Relaxed crystal structures

Co28Ni (I-43m), relaxed in r2SCAN:
{"group": "I-43m", "cell": {"a": 8.573}, "sites": [["Co", "8c", 0.1801, 0.1801, 0.1801], ["Co", "24g", 0.0907, 0.0907, 0.7184], ["Co", "24g", 0.1423, 0.1423, 0.4595], ["Ni", "2a", 0, 0, 0]]}

Co11Ni2In (P4/nmm), relaxed in r2SCAN:
{"group": "P4/nmm", "origin": 1, "cell": {"a": 3.494, "c": 27.301}, "sites": [["Co", "2a", 0, 0, 0], ["Co", "2c", 0, 0.5, 0.0647], ["Co", "2c", 0, 0.5, 0.9353], ["Co", "4f", 0, 0, 0.1295], ["Co", "2c", 0, 0.5, 0.1943], ["Co", "2c", 0, 0.5, 0.8057], ["Co", "4f", 0, 0, 0.2589], ["Co", "2c", 0, 0.5, 0.3234], ["Co", "2c", 0, 0.5, 0.6765], ["Ni", "4f", 0, 0, 0.3858], ["In", "2c", 0, 0.5, 0.46]]}

Co15Ni2Pb (P4/nmm), relaxed in r2SCAN:
{"group": "P4/nmm", "origin": 1, "cell": {"a": 3.507, "c": 34.977}, "sites": [["Co", "2a", 0, 0, 0], ["Co", "2c", 0, 0.5, 0.0503], ["Co", "2c", 0, 0.5, 0.9496], ["Co", "4f", 0, 0, 0.1007], ["Co", "2c", 0, 0.5, 0.151], ["Co", "2c", 0, 0.5, 0.8489], ["Co", "4f", 0, 0, 0.2013], ["Co", "2c", 0, 0.5, 0.2516], ["Co", "2c", 0, 0.5, 0.7483], ["Co", "4f", 0, 0, 0.3019], ["Co", "2c", 0, 0.5, 0.3514], ["Co", "2c", 0, 0.5, 0.6474], ["Ni", "4f", 0, 0, 0.4005], ["Pb", "2c", 0, 0.5, 0.4604]]}

Co15Ni2Pb (Cmcm), relaxed in r2SCAN:
{"group": "Cmcm", "cell": {"a": 3.499, "b": 70.488, "c": 3.512}, "sites": [["Pb", "4c", 0, 0.0215, 0.25], ["Ni", "4c", 0, 0.551, 0.25], ["Ni", "4c", 0, 0.9489, 0.25], ["Co", "4c", 0, 0.0755, 0.25], ["Co", "4c", 0, 0.4251, 0.25], ["Co", "4c", 0, 0.6001, 0.25], ["Co", "4c", 0, 0.8999, 0.25], ["Co", "4c", 0, 0.1251, 0.25], ["Co", "4c", 0, 0.375, 0.25], ["Co", "4c", 0, 0.6501, 0.25], ["Co", "4c", 0, 0.8499, 0.25], ["Co", "4c", 0, 0.175, 0.25], ["Co", "4c", 0, 0.325, 0.25], ["Co", "4c", 0, 0.7, 0.25], ["Co", "4c", 0, 0.8, 0.25], ["Co", "4c", 0, 0.225, 0.25], ["Co", "4c", 0, 0.275, 0.25], ["Co", "4c", 0, 0.75, 0.25]]}

KCo26Ni (P-3), relaxed in r2SCAN:
{"group": "P-3", "cell": {"a": 4.286, "c": 44.755}, "sites": [["Co", "6g", 0.6675, 0, 0.0226], ["Ni", "2c", 0, 0, 0.0679], ["Co", "2d", "1/3", "2/3", 0.0677], ["Co", "2d", "1/3", "2/3", 0.9323], ["Co", "6g", 0.3327, 0, 0.113], ["Co", "6g", 0.6666, 0, 0.1583], ["Co", "2c", 0, 0, 0.2037], ["Co", "2d", "1/3", "2/3", 0.2036], ["Co", "2d", "1/3", "2/3", 0.7963], ["Co", "6g", 0.3333, 0, 0.2491], ["Co", "6g", 0.6666, -0.0001, 0.2944], ["Co", "2c", 0, 0, 0.3401], ["Co", "2d", "1/3", "2/3", 0.3402], ["Co", "2d", "1/3", "2/3", 0.6599], ["Co", "6g", 0.3333, 0.002, 0.3842], ["K", "2d", "1/3", "2/3", 0.4505]]}

CsCo43Ni2 (P-31m), relaxed in r2SCAN:
{"group": "P-31m", "cell": {"a": 4.283, "c": 34.998}, "sites": [["Co", "1a", 0, 0, 0], ["Ni", "2c", "1/3", "2/3", 0], ["Co", "6k", 0.3338, 0, 0.0579], ["Co", "6k", 0.6666, 0, 0.1156], ["Co", "2e", 0, 0, 0.1737], ["Co", "4h", "1/3", "2/3", 0.1738], ["Co", "6k", 0.3333, 0, 0.2319], ["Co", "6k", 0.6667, 0, 0.2898], ["Co", "2e", 0, 0, 0.3484], ["Co", "4h", "1/3", "2/3", 0.3483], ["Co", "6k", 0.3345, 0, 0.4047], ["Cs", "1b", 0, 0, 0.5]]}

Co15Ni2Sn (Cmcm), relaxed in r2SCAN:
{"group": "Cmcm", "cell": {"a": 3.496, "b": 68.834, "c": 3.517}, "sites": [["Sn", "4c", 0, 0.0185, 0.25], ["Ni", "4c", 0, 0.546, 0.25], ["Ni", "4c", 0, 0.9534, 0.25], ["Co", "4c", 0, 0.0714, 0.25], ["Co", "4c", 0, 0.4289, 0.25], ["Co", "4c", 0, 0.5966, 0.25], ["Co", "4c", 0, 0.9033, 0.25], ["Co", "4c", 0, 0.1222, 0.25], ["Co", "4c", 0, 0.3778, 0.25], ["Co", "4c", 0, 0.6478, 0.25], ["Co", "4c", 0, 0.8522, 0.25], ["Co", "4c", 0, 0.1733, 0.25], ["Co", "4c", 0, 0.3267, 0.25], ["Co", "4c", 0, 0.6989, 0.25], ["Co", "4c", 0, 0.8011, 0.25], ["Co", "4c", 0, 0.2244, 0.25], ["Co", "4c", 0, 0.2756, 0.25], ["Co", "4c", 0, 0.75, 0.25]]}

Co15Ni3Pb (P-3), relaxed in r2SCAN:
{"group": "P-3", "cell": {"a": 4.283, "c": 28.975}, "sites": [["Co", "6g", 0.6667, 0, 0.0351], ["Co", "2c", 0, 0, 0.1053], ["Co", "2d", "1/3", "2/3", 0.1053], ["Co", "2d", "1/3", "2/3", 0.8947], ["Co", "6g", 0.3334, 0, 0.1755], ["Co", "6g", 0.6668, 0.0002, 0.2456], ["Co", "2c", 0, 0, 0.3151], ["Co", "2d", "1/3", "2/3", 0.3157], ["Co", "2d", "1/3", "2/3", 0.6848], ["Ni", "6g", 0.333, 0.0045, 0.3843], ["Pb", "2d", "1/3", "2/3", 0.4621]]}

Co15Ni2Sn (P4/mmm), relaxed in r2SCAN:
{"group": "P4/mmm", "cell": {"a": 3.562, "c": 31.978}, "sites": [["Ni", "2f", 0, 0.5, 0], ["Sn", "2g", 0, 0, 0.0598], ["Ni", "2h", 0.5, 0.5, 0.0597], ["Co", "4i", 0, 0.5, 0.1233], ["Co", "2g", 0, 0, 0.176], ["Co", "2h", 0.5, 0.5, 0.176], ["Co", "4i", 0, 0.5, 0.23], ["Co", "2g", 0, 0, 0.2841], ["Co", "2h", 0.5, 0.5, 0.284], ["Co", "4i", 0, 0.5, 0.338], ["Co", "2g", 0, 0, 0.392], ["Co", "2h", 0.5, 0.5, 0.392], ["Co", "4i", 0, 0.5, 0.446], ["Co", "1b", 0, 0, 0.5], ["Co", "1d", 0.5, 0.5, 0.5]]}

Co15Ni2Sn (P4/nmm), relaxed in r2SCAN:
{"group": "P4/nmm", "origin": 1, "cell": {"a": 3.562, "c": 31.993}, "sites": [["Ni", "2a", 0, 0, 0], ["Sn", "2c", 0, 0.5, 0.0582], ["Ni", "2c", 0, 0.5, 0.9364], ["Co", "4f", 0, 0, 0.1235], ["Co", "2c", 0, 0.5, 0.1761], ["Co", "2c", 0, 0.5, 0.8236], ["Co", "4f", 0, 0, 0.2302], ["Co", "2c", 0, 0.5, 0.2842], ["Co", "2c", 0, 0.5, 0.7157], ["Co", "4f", 0, 0, 0.3381], ["Co", "2c", 0, 0.5, 0.3921], ["Co", "2c", 0, 0.5, 0.6079], ["Co", "4f", 0, 0, 0.4461], ["Co", "2c", 0, 0.5, 0.5]]}
